Relaxed crystal structures

Sr2SnC3 (Pmmm), relaxed in r2SCAN+rVV10:
{"group": "Pmmm", "cell": {"a": 3.754, "b": 3.932, "c": 8.381}, "sites": [["Sr", "2q", 0, 0, 0.2528], ["Sn", "1f", 0.5, 0.5, 0], ["C", "1d", 0.5, 0, 0.5], ["C", "2p", 0.5, 0.3342, 0.5]]}

Sr2SnC3 (Fmmm), relaxed in r2SCAN+rVV10:
{"group": "Fmmm", "cell": {"a": 12.411, "b": 12.814, "c": 34.367}, "sites": [["Sr", "16n", 0.1774, 0, 0.0726], ["Sr", "16m", 0, 0.3302, 0.0724], ["Sr", "16j", 0.25, 0.25, 0.148], ["Sr", "16n", 0.1657, 0, 0.2029], ["Sr", "16m", 0, 0.3357, 0.2042], ["Sn", "16m", 0, 0.123, 0.1345], ["Sn", "16n", 0.3777, 0, 0.1359], ["Sn", "8f", 0.25, 0.25, 0.25], ["C", "8h", 0, 0.1112, 0], ["C", "8h", 0, 0.2219, 0], ["C", "8h", 0, 0.4444, 0], ["C", "16o", 0.1997, 0.1116, 0], ["C", "16o", 0.2002, 0.2224, 0], ["C", "16o", 0.2005, 0.4444, 0], ["C", "16o", 0.0994, 0.056, 0], ["C", "16o", 0.1004, 0.2777, 0], ["C", "16o", 0.1003, 0.3888, 0]]}

Sr2SnC3 (C2/m), relaxed in r2SCAN+rVV10:
{"group": "C2/m", "cell": {"a": 8.12, "b": 4.209, "c": 15.591, "beta": 93.71}, "sites": [["Sr", "4i", 0.0439, 0, 0.1806], ["Sr", "4i", 0.3492, 0, 0.3926], ["Sn", "4i", 0.3439, 0, 0.04], ["C", "4i", 0.7648, 0, 0.2664], ["C", "4i", 0.6286, 0, 0.3004], ["C", "4i", 0.0672, 0, 0.4822]]}

Sr2SnC3 (C2/m), relaxed in r2SCAN+rVV10:
{"group": "C2/m", "cell": {"a": 12.404, "b": 12.807, "c": 17.568, "beta": 102.21}, "sites": [["Sr", "4i", 0.319, 0, 0.1424], ["Sr", "4i", 0.9671, 0, 0.1463], ["Sr", "8j", 0.1433, 0.3299, 0.1442], ["Sr", "8j", 0.4387, 0.2498, 0.2957], ["Sr", "4i", 0.3878, 0, 0.4055], ["Sr", "4i", 0.0559, 0, 0.4056], ["Sr", "8j", 0.2224, 0.3358, 0.4084], ["Sn", "8j", 0.1813, 0.1228, 0.2687], ["Sn", "4i", 0.5584, 0, 0.2709], ["Sn", "4i", 0.8033, 0, 0.2721], ["Sn", "4h", 0, 0.2501, 0.5], ["C", "4g", 0, 0.0561, 0], ["C", "4g", 0, 0.2775, 0], ["C", "4g", 0, 0.3888, 0], ["C", "8j", 0.0995, 0.1113, -0.0014], ["C", "8j", 0.0991, 0.2222, -0.0033], ["C", "8j", 0.1002, 0.4443, -0.0001], ["C", "8j", 0.1981, 0.0559, -0.0049], ["C", "8j", 0.1995, 0.2776, -0.0021], ["C", "8j", 0.2007, 0.3886, 0.0014]]}

Sr2SnC3 (P-1), relaxed in r2SCAN+rVV10:
{"group": "P-1", "cell": {"a": 8.894, "b": 10.649, "c": 18.43, "alpha": 91.34, "beta": 85.12, "gamma": 83.53}, "sites": [["Sr", "2i", 0.6075, 0.6453, 0.1527], ["Sr", "2i", 0.1137, 0.8339, 0.1588], ["Sr", "2i", 0.6923, 0.0875, 0.139], ["Sr", "2i", 0.1804, 0.4023, 0.1418], ["Sn", "2i", 0.3102, 0.1121, 0.1836], ["Sn", "2i", 0.8093, 0.3723, 0.1884], ["Sr", "2i", 0.5012, 0.3215, 0.2894], ["Sr", "2i", 0.9942, 0.1664, 0.2966], ["Sr", "2i", 0.4156, 0.9096, 0.2956], ["Sr", "2i", 0.8972, 0.5867, 0.2993], ["Sn", "2i", 0.7961, 0.8939, 0.2782], ["Sn", "2i", 0.2829, 0.6141, 0.2844], ["Sr", "2i", 0.5135, 0.6495, 0.4303], ["Sr", "2i", 0.0504, 0.8312, 0.429], ["Sr", "2i", 0.6502, 0.068, 0.4276], ["Sr", "2i", 0.1604, 0.4176, 0.4301], ["Sn", "2i", 0.2603, 0.1072, 0.4343], ["Sn", "2i", 0.7695, 0.3781, 0.4334], ["C", "2i", 0.149, 0.0369, -0.0051], ["C", "2i", 0.4257, 0.9818, 0.0006], ["C", "2i", 0.7018, 0.9269, 0.0076], ["C", "2i", 0.979, 0.8715, 0.0111], ["C", "2i", 0.2573, 0.8158, 0.0098], ["C", "2i", 0.5345, 0.7605, 0.0118], ["C", "2i", 0.8122, 0.7043, 0.0145], ["C", "2i", 0.0902, 0.6483, 0.0129], ["C", "2i", 0.3688, 0.593, 0.0077], ["C", "2i", 0.6475, 0.5369, 0.002], ["C", "2i", 0.9264, 0.4814, -0.0019], ["C", "2i", 0.2047, 0.4266, -0.0079], ["C", "2i", 0.4833, 0.3704, -0.0081], ["C", "2i", 0.7614, 0.3148, -0.0125], ["C", "2i", 0.0395, 0.2586, -0.0154], ["C", "2i", 0.3175, 0.2028, -0.0135], ["C", "2i", 0.5937, 0.1473, -0.0083], ["C", "2i", 0.8713, 0.0919, -0.0056]]}

Sr2SnC3 (Pmm2), relaxed in r2SCAN+rVV10:
{"group": "Pmm2", "cell": {"a": 4.379, "b": 8.903, "c": 6.311}, "sites": [["Sr", "2g", 0, 0.2265, 0], ["Sr", "2h", 0.5, 0.3254, 0.4963], ["Sn", "1a", 0, 0, 0.4642], ["Sn", "1c", 0.5, 0, 0.7728], ["C", "2f", 0.1593, 0.5, 0.7949], ["C", "2f", 0.1598, 0.5, 0.195], ["C", "2f", 0.334, 0.5, 0.9951]]}

Sr2SnC3 (Pbam), relaxed in r2SCAN+rVV10:
{"group": "Pbam", "cell": {"a": 7.663, "b": 8.681, "c": 15.112}, "sites": [["Sr", "8i", 0.182, 0.6603, 0.1692], ["Sr", "4e", 0, 0, 0.3449], ["Sr", "4h", 0.1622, 0.6694, 0.5], ["Sn", "8i", 0.3832, 0.8674, 0.3252], ["C", "4g", 0.0824, 0.2913, 0], ["C", "4g", 0.0837, 0.9589, 0], ["C", "4g", 0.0841, 0.792, 0], ["C", "4g", 0.0828, 0.4589, 0], ["C", "4g", 0.249, 0.2092, 0], ["C", "4g", 0.249, 0.0414, 0]]}

Sr2SnC3 (C2/m), relaxed in r2SCAN:
{"group": "C2/m", "cell": {"a": 12.419, "b": 12.823, "c": 17.722, "beta": 102.13}, "sites": [["Sr", "4i", 0.3187, 0, 0.1423], ["Sr", "4i", 0.9672, 0, 0.146], ["Sr", "8j", 0.1431, 0.3302, 0.144], ["Sr", "8j", 0.4387, 0.2498, 0.2961], ["Sr", "4i", 0.3876, 0, 0.4052], ["Sr", "4i", 0.0558, 0, 0.4053], ["Sr", "8j", 0.2223, 0.336, 0.4082], ["Sn", "8j", 0.1811, 0.1229, 0.2685], ["Sn", "4i", 0.5581, 0, 0.2707], ["Sn", "4i", 0.8033, 0, 0.2718], ["Sn", "4h", 0, 0.2501, 0.5], ["C", "4g", 0, 0.056, 0], ["C", "4g", 0, 0.2775, 0], ["C", "4g", 0, 0.3888, 0], ["C", "8j", 0.0995, 0.1113, -0.0014], ["C", "8j", 0.0992, 0.2222, -0.0029], ["C", "8j", 0.1002, 0.4443, 0], ["C", "8j", 0.1981, 0.0559, -0.0047], ["C", "8j", 0.1996, 0.2776, -0.0017], ["C", "8j", 0.2007, 0.3886, 0.0014]]}

Sr2SnC3 (P-1), relaxed in r2SCAN+rVV10:
{"group": "P-1", "cell": {"a": 8.916, "b": 8.915, "c": 17.737, "alpha": 82.9, "beta": 102.81, "gamma": 91.81}, "sites": [["Sr", "2i", 0.2733, 0.0083, 0.1449], ["Sr", "2i", 0.9194, 0.6569, 0.1427], ["Sr", "2i", 0.7659, 0.162, 0.1457], ["Sr", "2i", 0.4257, 0.5033, 0.1437], ["Sr", "2i", 0.1615, 0.2975, 0.2955], ["Sr", "2i", 0.6621, 0.797, 0.2962], ["Sr", "2i", 0.3749, 0.9378, 0.4055], ["Sr", "2i", 0.0436, 0.6057, 0.4056], ["Sr", "2i", 0.8748, 0.1075, 0.4084], ["Sr", "2i", 0.546, 0.4355, 0.4083], ["Sn", "2i", 0.0272, 0.9257, 0.2691], ["Sn", "2i", 0.2724, 0.6803, 0.2685], ["Sn", "2i", 0.5286, 0.1811, 0.2715], ["Sn", "2i", 0.7736, 0.4266, 0.2714], ["Sn", "2i", 0.2502, 0.2499, 0.4998], ["C", "2i", 0.9236, 0.9772, 0.0018], ["C", "2i", 0.1233, 0.1765, 0.0034], ["C", "2i", 0.322, 0.3773, 0], ["C", "2i", 0.5223, 0.5779, -0.0001], ["C", "2i", 0.7216, 0.7786, -0.0019], ["C", "2i", 0.5894, 0.3105, 0.0011], ["C", "2i", 0.79, 0.5111, 0.0009], ["C", "2i", 0.9869, 0.7122, -0.0059], ["C", "2i", 0.1877, 0.9113, -0.0021], ["C", "2i", 0.3888, 0.111, -0.0005], ["C", "2i", 0.2542, 0.645, -0.0023], ["C", "2i", 0.4561, 0.8444, 0.0007], ["C", "2i", 0.6556, 0.0443, 0.0003], ["C", "2i", 0.8567, 0.2442, 0.0017], ["C", "2i", 0.0565, 0.4438, 0.0027]]}

Sr2SnC3 (P21/m), relaxed in r2SCAN+rVV10:
{"group": "P2_1/m", "cell": {"a": 8.523, "b": 7.509, "c": 17.187, "beta": 97.04}, "sites": [["Sr", "4f", 0.0255, 0.005, 0.1176], ["Sr", "4f", 0.0842, 0.5025, 0.3503], ["Sr", "4f", 0.409, 0.0026, 0.6486], ["Sr", "4f", 0.4672, 0.5048, 0.8823], ["Sn", "2e", 0.1918, 0.25, 0.7643], ["Sn", "2e", 0.3107, 0.25, 0.2404], ["Sn", "2e", 0.7477, 0.25, 0.9903], ["Sn", "2e", 0.8106, 0.25, 0.2462], ["C", "2e", 0.293, 0.25, 0.5065], ["C", "2e", 0.4605, 0.25, 0.5086], ["C", "2e", 0.7943, 0.25, 0.5104], ["C", "2e", 0.9605, 0.25, 0.5081], ["C", "4f", 0.0424, 0.0832, 0.5043], ["C", "4f", 0.2094, 0.0831, 0.5036], ["C", "4f", 0.2897, 0.5826, 0.4937], ["C", "4f", 0.4572, 0.5825, 0.4944]]}
